Relaxed structures: R-3m Bi(01-12) on P4132 Mo3Al2C(110)

6 cells of Bi(01-12) on 2 of Mo3Al2C(110), with [01-1-1] along [1-10]; the film is strained by +1.0% and +0.9% in the plane and −0.1% along its normal. The learned potential PET-MAD placed the film on the substrate, for up to three pairs of terminations. DFT then relaxed up to 6 Å on each side of the interface, with the rest of the substrate held and the rest of the film rigid, and the same atoms of each slab alone.

The interface (Al48Bi48C24Mo72), relaxed in r2SCAN+rVV10:
192
Lattice="0 9.6824 0 -13.6929 0 0 0 0 38.4" pbc="T T F"
C -7.703 1.207 6.593
C -0.856 1.207 6.593
Al -12.451 4.086 6.571
Al -5.604 4.086 6.571
Al -9.802 8.02 6.572
Al -2.955 8.02 6.572
Mo -8.168 3.245 7.173
Mo -1.322 3.245 7.173
Mo -7.234 8.863 7.177
Mo -0.387 8.863 7.177
Mo -7.699 6.051 7.427
Mo -0.852 6.051 7.427
C -9.477 4.787 7.63
C -2.631 4.787 7.63
C -12.774 7.316 7.63
C -5.928 7.316 7.63
Mo -9.295 0.744 7.812
Mo -2.449 0.744 7.812
Mo -12.963 1.681 7.815
Mo -6.117 1.681 7.815
Mo -11.125 6.05 8.077
Mo -4.279 6.05 8.077
Mo -10.566 3.223 8.606
Mo -3.719 3.223 8.606
Mo -11.68 8.874 8.601
Mo -4.833 8.874 8.601
C -11.129 1.211 8.8
C -4.282 1.211 8.8
Al -13.205 4.198 8.974
Al -6.359 4.198 8.974
Al -9.041 7.91 8.974
Al -2.194 7.91 8.974
Al -8.089 2.427 9.669
Al -1.243 2.427 9.669
Al -7.316 9.681 9.671
Al -0.469 9.681 9.671
Mo -8.882 5.228 9.761
Mo -2.035 5.228 9.761
Mo -13.368 6.886 9.76
Mo -6.522 6.886 9.76
Mo -9.953 0.426 10.518
Mo -3.106 0.426 10.518
Mo -12.301 2.001 10.516
Mo -5.454 2.001 10.516
Al -11.501 4.852 10.7
Al -4.654 4.852 10.7
Al -10.745 7.252 10.701
Al -3.899 7.252 10.701
C -7.701 6.051 11.343
C -0.854 6.051 11.343
Al -9.822 3.083 11.368
Al -2.975 3.083 11.368
Al -12.426 9.024 11.368
Al -5.58 9.024 11.368
Mo -7.178 4.001 11.722
Mo -0.332 4.001 11.722
Mo -8.226 8.102 11.722
Mo -1.38 8.102 11.722
Mo -7.702 1.21 12.092
Mo -0.856 1.21 12.092
C -9.414 0 12.561
C -2.567 0 12.561
C -12.837 2.421 12.561
C -5.991 2.421 12.561
Mo -9.414 5.582 12.561
Mo -2.567 5.582 12.561
Mo -12.837 6.521 12.561
Mo -5.991 6.521 12.561
Mo -11.125 1.21 13.031
Mo -4.279 1.21 13.031
Mo -11.649 4.001 13.401
Mo -4.803 4.001 13.401
Mo -10.602 8.102 13.401
Mo -3.755 8.102 13.401
Al -9.015 3.067 13.772
Al -2.169 3.067 13.772
C -11.125 6.051 13.772
C -4.279 6.051 13.772
Al -13.236 9.036 13.772
Al -6.389 9.036 13.772
Al -7.304 4.841 14.418
Al -0.457 4.841 14.418
Al -8.101 7.262 14.418
Al -1.254 7.262 14.418
Mo -8.89 0.37 14.611
Mo -2.043 0.37 14.611
Mo -13.361 2.05 14.611
Mo -6.515 2.05 14.611
Mo -9.93 5.225 15.333
Mo -12.314 6.902 15.325
Mo -5.461 6.888 15.348
Mo -3.095 5.196 15.356
Al -11.536 0.011 15.541
Al -3.872 2.405 15.539
Al -10.714 2.418 15.562
Al -4.684 9.677 15.56
C -7.692 1.204 16.158
C -0.86 1.204 16.181
Al -12.447 4.168 16.202
Al -5.607 4.153 16.203
Al -9.799 7.947 16.204
Al -2.958 7.919 16.215
Mo -8.208 3.26 16.602
Mo -1.329 3.27 16.605
Mo -7.201 8.825 16.607
Mo -0.398 8.822 16.619
Mo -7.699 6.047 16.85
Mo -0.824 6.035 16.871
C -9.39 4.854 17.399
C -2.539 4.85 17.426
C -6.013 7.243 17.412
C -12.836 7.283 17.397
Mo -9.319 0.749 17.451
Mo -2.508 0.736 17.467
Mo -12.901 1.666 17.454
Mo -6.063 1.655 17.453
Mo -11.149 6.039 17.724
Mo -4.282 6.043 17.77
Mo -3.742 3.219 18.112
Mo -11.67 8.905 18.142
Mo -10.553 3.259 18.232
Mo -4.842 8.843 18.215
C -11.069 1.231 18.577
C -4.316 1.19 18.622
Al -13.029 4.246 18.732
Al -6.174 4.221 18.733
Al -9.247 7.848 18.741
Al -2.388 7.852 18.75
Al -8.068 2.451 19.335
Al -1.228 2.45 19.298
Mo -8.723 5.185 19.321
Mo -13.508 6.938 19.316
Mo -6.667 6.896 19.33
Al -7.346 9.621 19.327
Al -0.472 9.637 19.328
Mo -1.906 5.16 19.366
Mo -12.296 1.882 20.137
Mo -9.922 0.479 20.191
Mo -3.096 0.54 20.201
Mo -5.509 1.909 20.209
Al -11.12 6.002 20.276
Al -4.307 5.983 20.367
Al -3.317 3.373 20.745
Al -12.056 8.582 20.778
Bi -5.291 8.625 21.318
Bi -10.101 3.436 21.353
Bi -6.657 4.511 21.526
Bi -1.69 7.741 21.54
Bi -13.683 4.297 21.559
Bi -8.792 7.561 21.554
Bi -7.704 1.183 22.145
Bi -0.863 1.218 22.148
Bi -11.361 0.651 22.738
Bi -4.164 1.687 22.8
Bi -3.298 5.18 23.002
Bi -11.738 6.539 23.012
Bi -7.709 2.993 25.368
Bi -0.9 0.223 25.528
Bi -9.996 5.012 25.476
Bi -5.378 4.97 25.537
Bi -5.448 0.134 25.604
Bi -12.271 3.029 25.588
Bi -0.769 5.09 25.59
Bi -7.627 7.746 25.605
Bi -3.131 7.876 25.602
Bi -9.789 0.139 25.671
Bi -2.997 3.045 25.743
Bi -12.252 7.982 25.776
Bi -9.921 0.567 28.83
Bi -5.357 0.567 28.83
Bi -0.792 0.567 28.83
Bi -12.203 2.616 28.846
Bi -7.639 2.616 28.846
Bi -3.074 2.616 28.846
Bi -9.921 5.408 28.83
Bi -5.357 5.408 28.83
Bi -0.792 5.408 28.83
Bi -12.203 7.458 28.846
Bi -7.639 7.458 28.846
Bi -3.074 7.458 28.846
Bi -9.924 0.232 31.877
Bi -5.36 0.232 31.877
Bi -0.796 0.232 31.877
Bi -12.207 3.06 31.912
Bi -7.643 3.06 31.912
Bi -3.079 3.06 31.912
Bi -9.924 5.073 31.877
Bi -5.36 5.073 31.877
Bi -0.796 5.073 31.877
Bi -12.207 7.902 31.912
Bi -7.643 7.902 31.912
Bi -3.079 7.902 31.912

The strained slab of R-3m Bi(01-12) alone (Bi48), relaxed in r2SCAN+rVV10:
48
Lattice="0 9.6824 0 -13.6929 0 0 0 0 23.04" pbc="T T F"
Bi -9.911 0.443 6.755
Bi -5.347 0.442 6.756
Bi -0.783 0.443 6.755
Bi -12.194 2.462 6.794
Bi -7.628 2.463 6.795
Bi -3.065 2.463 6.795
Bi -9.911 5.284 6.755
Bi -5.347 5.284 6.756
Bi -0.782 5.283 6.755
Bi -12.193 7.304 6.795
Bi -7.629 7.303 6.795
Bi -3.064 7.303 6.795
Bi -9.91 0.069 9.785
Bi -5.345 0.07 9.785
Bi -0.782 0.07 9.785
Bi -12.192 2.851 9.827
Bi -7.629 2.85 9.828
Bi -3.064 2.851 9.828
Bi -9.91 4.911 9.785
Bi -5.346 4.91 9.786
Bi -0.781 4.91 9.785
Bi -12.193 7.692 9.828
Bi -7.628 7.692 9.828
Bi -3.064 7.691 9.828
Bi -9.889 0.535 13.242
Bi -5.324 0.535 13.242
Bi -0.76 0.535 13.242
Bi -9.889 5.376 13.242
Bi -5.324 5.376 13.242
Bi -0.76 5.376 13.242
Bi -12.17 2.585 13.259
Bi -7.606 2.585 13.259
Bi -3.042 2.585 13.259
Bi -12.17 7.426 13.259
Bi -7.606 7.426 13.259
Bi -3.042 7.426 13.259
Bi -9.892 0.2 16.289
Bi -5.327 0.2 16.289
Bi -0.763 0.2 16.289
Bi -12.175 3.029 16.324
Bi -7.61 3.029 16.324
Bi -3.046 3.029 16.324
Bi -9.892 5.042 16.289
Bi -5.327 5.042 16.289
Bi -0.763 5.042 16.289
Bi -12.175 7.87 16.324
Bi -7.61 7.87 16.324
Bi -3.046 7.87 16.324

The interface (Al48Bi48C24Mo72), relaxed in r2SCAN+rVV10:
192
Lattice="0 9.6824 0 -13.6929 0 0 0 0 38.4" pbc="T T F"
Al -11.565 9.587 6.544
Al -4.719 9.587 6.544
Al -10.698 2.52 6.551
Al -3.852 2.52 6.551
Mo -10.197 5.152 6.654
Mo -3.35 5.152 6.654
Mo -12.062 6.952 6.652
Mo -5.216 6.952 6.652
Al -12.663 4.254 6.994
Al -5.816 4.254 6.994
Al -9.598 7.85 7.002
Al -2.751 7.85 7.002
C -7.705 1.204 7.588
C -0.859 1.204 7.588
Mo -8.231 3.198 7.824
Mo -1.385 3.198 7.824
Mo -7.172 8.898 7.826
Mo -0.326 8.898 7.826
Mo -7.71 6.046 7.981
Mo -0.863 6.046 7.981
Mo -9.58 0.723 8.243
Mo -2.734 0.723 8.243
Mo -12.685 1.7 8.254
Mo -5.838 1.7 8.254
C -9.422 4.857 8.474
C -2.575 4.857 8.474
C -12.83 7.227 8.471
C -5.983 7.227 8.471
Mo -11.119 6.052 9.005
Mo -4.273 6.052 9.005
Mo -10.554 3.249 9.329
Mo -3.708 3.249 9.329
Mo -11.696 8.846 9.324
Mo -4.849 8.846 9.324
C -11.127 1.209 9.621
C -4.28 1.209 9.621
Al -13.18 4.152 9.605
Al -6.333 4.152 9.605
Al -9.066 7.955 9.605
Al -2.22 7.955 9.605
Al -8.091 2.434 10.337
Al -1.244 2.434 10.337
Al -7.312 9.674 10.336
Al -0.466 9.674 10.336
Mo -8.881 5.243 10.493
Mo -2.035 5.243 10.493
Mo -13.372 6.868 10.487
Mo -6.525 6.868 10.487
Mo -9.922 0.411 11.188
Mo -3.076 0.411 11.188
Mo -12.329 2.012 11.188
Mo -5.482 2.012 11.188
Al -11.536 4.836 11.441
Al -4.689 4.836 11.441
Al -10.713 7.268 11.441
Al -3.867 7.268 11.441
Al -9.812 3.067 12.054
Al -2.966 3.067 12.054
C -7.702 6.051 12.054
C -0.856 6.051 12.054
Al -12.439 9.036 12.054
Al -5.592 9.036 12.054
Mo -7.178 4.001 12.425
Mo -0.332 4.001 12.425
Mo -8.226 8.102 12.425
Mo -1.38 8.102 12.425
Mo -7.702 1.21 12.795
Mo -0.856 1.21 12.795
C -9.414 0 13.264
C -2.567 0 13.264
C -12.837 2.421 13.264
C -5.991 2.421 13.264
Mo -9.414 5.582 13.264
Mo -2.567 5.582 13.264
Mo -12.837 6.521 13.264
Mo -5.991 6.521 13.264
Mo -11.125 1.21 13.734
Mo -4.279 1.21 13.734
Mo -11.649 4.001 14.104
Mo -4.803 4.001 14.104
Mo -10.602 8.102 14.104
Mo -3.755 8.102 14.104
Al -9.015 3.067 14.475
Al -2.169 3.067 14.475
C -11.125 6.051 14.475
C -4.279 6.051 14.475
Al -13.236 9.036 14.475
Al -6.389 9.036 14.475
Al -7.308 4.835 15.097
Al -0.447 4.839 15.106
Al -8.117 7.265 15.108
Al -1.261 7.271 15.102
Mo -8.905 0.395 15.33
Mo -2.059 0.405 15.326
Mo -13.349 2.027 15.313
Mo -6.497 2.01 15.321
Mo -5.463 6.863 16.025
Mo -9.985 5.23 16.091
Mo -3.123 5.204 16.066
Mo -12.265 6.879 16.094
Al -4.682 0.005 16.219
Al -10.729 2.411 16.224
Al -3.87 2.425 16.222
Al -11.526 9.668 16.212
C -7.697 1.189 16.88
C -0.847 1.212 16.873
Al -5.631 4.149 16.89
Al -12.478 4.16 16.923
Al -9.751 7.932 16.946
Al -2.931 7.949 16.924
Mo -8.246 3.255 17.181
Mo -1.405 3.284 17.22
Mo -7.14 8.812 17.21
Mo -0.32 8.819 17.221
Mo -7.667 6.016 17.59
Mo -0.897 6.062 17.565
C -2.564 4.843 18.112
C -9.373 4.852 18.125
C -12.879 7.206 18.124
C -5.964 7.274 18.071
Mo -2.43 0.749 18.211
Mo -6.158 1.666 18.237
Mo -9.192 0.683 18.275
Mo -13.064 1.708 18.272
C -11.112 1.184 18.513
Mo -4.263 6.066 18.499
Mo -11.091 6.075 18.614
Mo -10.617 3.243 18.71
Mo -11.628 8.839 18.656
Mo -3.827 3.218 18.76
Mo -4.786 8.914 18.811
C -4.287 1.238 18.995
Al -6.358 4.171 19.336
Al -13.075 4.303 19.436
Al -9.139 7.858 19.497
Al -2.397 7.911 19.467
Al -8.218 2.46 19.938
Al -1.393 2.548 19.931
Al -0.441 9.649 19.912
Mo -1.805 5.25 20.027
Mo -6.585 6.85 19.983
Mo -8.78 5.158 20.106
Mo -13.55 7.024 20.051
Al -7.23 9.579 20.082
Bi -11.948 2.106 21.124
Bi -4.481 4.871 21.265
Bi -11.195 6.175 21.574
Bi -4.847 8.55 21.691
Bi -2.156 1.034 22.302
Bi -6.394 1.787 22.296
Bi -9.833 9.098 22.322
Bi -0.591 3.826 22.38
Bi -2.059 6.988 22.39
Bi -13.203 8.835 22.448
Bi -9.112 3.421 22.476
Bi -7.868 6.655 22.498
Bi -6.751 1.163 25.364
Bi -9.163 8.945 25.443
Bi -2.163 1.182 25.531
Bi -4.406 3.995 25.517
Bi -11.266 6.091 25.502
Bi -4.434 8.861 25.53
Bi -11.353 1.33 25.615
Bi -8.934 4.134 25.639
Bi -2.18 6.031 25.57
Bi -6.595 6.073 25.556
Bi -13.514 4.092 25.66
Bi -13.518 8.923 25.727
Bi -11.272 1.624 28.802
Bi -6.707 1.624 28.802
Bi -2.143 1.624 28.802
Bi -13.554 3.674 28.818
Bi -8.989 3.674 28.818
Bi -4.425 3.674 28.818
Bi -11.272 6.465 28.802
Bi -6.707 6.465 28.802
Bi -2.143 6.465 28.802
Bi -13.554 8.515 28.818
Bi -8.989 8.515 28.818
Bi -4.425 8.515 28.818
Bi -11.275 1.289 31.849
Bi -6.711 1.289 31.849
Bi -2.146 1.289 31.849
Bi -11.275 6.13 31.849
Bi -6.711 6.13 31.849
Bi -2.146 6.13 31.849
Bi -13.558 4.117 31.883
Bi -8.994 4.117 31.883
Bi -4.429 4.117 31.883
Bi -13.558 8.959 31.883
Bi -8.994 8.959 31.883
Bi -4.429 8.959 31.883

The interface (Al48Bi48C24Mo72), relaxed in r2SCAN+rVV10:
192
Lattice="0 9.6824 0 -13.6929 0 0 0 0 40.32" pbc="T T F"
Al -7.548 4.744 7.45
Al -0.701 4.744 7.45
Al -7.84 7.409 7.447
Al -0.994 7.409 7.447
Mo -8.829 0.358 7.811
Mo -1.982 0.358 7.811
Mo -13.444 2.083 7.803
Mo -6.597 2.083 7.803
Al -10.664 2.424 8.393
Al -3.817 2.424 8.393
Al -11.607 9.668 8.393
Al -4.76 9.668 8.393
Mo -10.053 5.157 8.565
Mo -3.207 5.157 8.565
Mo -12.2 6.935 8.563
Mo -5.354 6.935 8.563
Al -12.465 4.218 9.095
Al -5.619 4.218 9.095
Al -9.785 7.885 9.089
Al -2.939 7.885 9.089
C -7.692 1.196 9.244
C -0.846 1.196 9.244
Mo -8.211 3.271 9.658
Mo -1.364 3.271 9.658
Mo -7.187 8.816 9.687
Mo -0.341 8.816 9.687
Mo -7.711 6.049 10
Mo -0.864 6.049 10
Mo -9.44 0.754 10.397
Mo -2.594 0.754 10.397
Mo -12.818 1.663 10.413
Mo -5.971 1.663 10.413
C -9.42 4.843 10.462
C -2.573 4.843 10.462
C -12.824 7.24 10.461
C -5.978 7.24 10.461
Mo -11.118 6.049 10.948
Mo -4.271 6.049 10.948
Mo -10.595 3.241 11.27
Mo -3.749 3.241 11.27
Mo -11.652 8.855 11.265
Mo -4.805 8.855 11.265
C -11.126 1.209 11.625
C -4.28 1.209 11.625
Al -13.206 4.178 11.607
Al -6.36 4.178 11.607
Al -9.043 7.926 11.605
Al -2.196 7.926 11.605
Al -8.091 2.423 12.287
Al -1.245 2.423 12.287
Al -7.314 9.681 12.29
Al -0.468 9.681 12.29
Mo -8.895 5.234 12.483
Mo -2.049 5.234 12.483
Mo -13.359 6.875 12.479
Mo -6.512 6.875 12.479
Mo -9.938 0.37 13.206
Mo -3.091 0.37 13.206
Mo -12.313 2.05 13.206
Mo -5.467 2.05 13.206
Al -11.524 4.841 13.399
Al -4.678 4.841 13.399
Al -10.727 7.262 13.399
Al -3.881 7.262 13.399
Al -9.812 3.067 14.046
Al -2.966 3.067 14.046
C -7.702 6.051 14.046
C -0.856 6.051 14.046
Al -12.439 9.036 14.046
Al -5.592 9.036 14.046
Mo -7.178 4.001 14.417
Mo -0.332 4.001 14.417
Mo -8.226 8.102 14.417
Mo -1.38 8.102 14.417
Mo -7.702 1.21 14.787
Mo -0.856 1.21 14.787
C -9.414 0 15.256
C -2.567 0 15.256
C -12.837 2.421 15.256
C -5.991 2.421 15.256
Mo -9.414 5.582 15.256
Mo -2.567 5.582 15.256
Mo -12.837 6.521 15.256
Mo -5.991 6.521 15.256
Mo -11.125 1.21 15.726
Mo -4.279 1.21 15.726
Mo -11.642 4.004 16.06
Mo -4.798 4.008 16.076
Mo -10.608 8.099 16.061
Mo -3.759 8.092 16.08
Al -13.245 9.026 16.45
Al -9.005 3.078 16.45
Al -2.166 3.084 16.457
C -11.124 6.052 16.475
C -4.284 6.051 16.47
Al -6.394 9.021 16.456
Al -7.326 4.846 17.135
Al -0.48 4.846 17.131
Al -8.08 7.258 17.134
Al -1.232 7.258 17.132
Mo -8.893 0.41 17.309
Mo -2.058 0.439 17.32
Mo -13.36 2.01 17.308
Mo -6.502 1.989 17.318
Mo -9.953 5.214 18.072
Mo -3.092 5.223 18.067
Mo -12.299 6.885 18.07
Mo -5.468 6.893 18.076
Al -10.75 2.419 18.167
Al -3.897 2.437 18.185
Al -11.504 9.681 18.172
Al -4.66 9.669 18.182
Al -12.473 4.172 18.846
Al -5.622 4.198 18.875
Al -9.78 7.93 18.853
Al -2.937 7.912 18.866
C -7.739 1.205 19.011
C -0.825 1.212 19.01
Mo -8.312 3.202 19.162
Mo -1.438 3.206 19.212
Mo -7.125 8.896 19.224
Mo -0.247 8.898 19.161
Mo -0.833 6.039 19.808
Mo -7.733 6.065 19.812
Mo -9.623 0.771 20.03
Mo -2.708 0.768 20.001
Mo -12.639 1.647 20.031
Mo -5.848 1.651 19.983
C -9.35 4.786 20.137
C -2.547 4.798 20.098
C -12.9 7.319 20.135
C -6.009 7.288 20.106
Mo -11.126 6.053 20.371
Mo -4.263 6.052 20.471
Mo -10.633 3.303 20.748
Mo -3.842 3.299 20.837
Mo -11.621 8.8 20.768
Mo -4.722 8.803 20.819
Al -6.507 4.062 21.215
Al -13.222 4.176 21.227
Al -9.044 7.916 21.241
Al -2.054 8.03 21.202
C -4.287 1.21 21.27
C -11.128 1.215 21.458
Bi -7.202 0.042 22.236
Bi -1.375 2.376 22.246
Bi -7.904 5.779 22.942
Bi -0.653 6.303 22.921
Bi -12.728 0.379 23.085
Bi -9.508 2.062 23.059
Bi -5.549 2.51 23.295
Bi -11.445 4.577 23.336
Bi -3.331 4.891 23.3
Bi -5.245 7.235 23.298
Bi -2.946 9.55 23.309
Bi -10.809 7.535 23.369
Bi -7.545 4.693 26.534
Bi -12.064 9.503 26.544
Bi -0.69 2.626 26.599
Bi -9.845 2.71 26.578
Bi -2.934 4.644 26.607
Bi -0.668 7.512 26.566
Bi -5.286 7.576 26.619
Bi -2.935 9.507 26.633
Bi -7.538 9.586 26.573
Bi -5.266 2.703 26.65
Bi -12.176 4.66 26.669
Bi -9.734 7.548 26.663
Bi -12.094 0.238 29.815
Bi -7.53 0.238 29.815
Bi -2.965 0.238 29.815
Bi -9.812 2.288 29.831
Bi -5.247 2.288 29.831
Bi -0.683 2.288 29.831
Bi -12.094 5.079 29.815
Bi -7.53 5.079 29.815
Bi -2.965 5.079 29.815
Bi -9.812 7.129 29.831
Bi -5.247 7.129 29.831
Bi -0.683 7.129 29.831
Bi -9.816 2.732 32.896
Bi -5.252 2.732 32.896
Bi -0.687 2.732 32.896
Bi -12.097 4.744 32.862
Bi -7.533 4.744 32.862
Bi -2.969 4.744 32.862
Bi -9.816 7.573 32.896
Bi -5.252 7.573 32.896
Bi -0.687 7.573 32.896
Bi -12.097 9.585 32.862
Bi -7.533 9.585 32.862
Bi -2.969 9.585 32.862
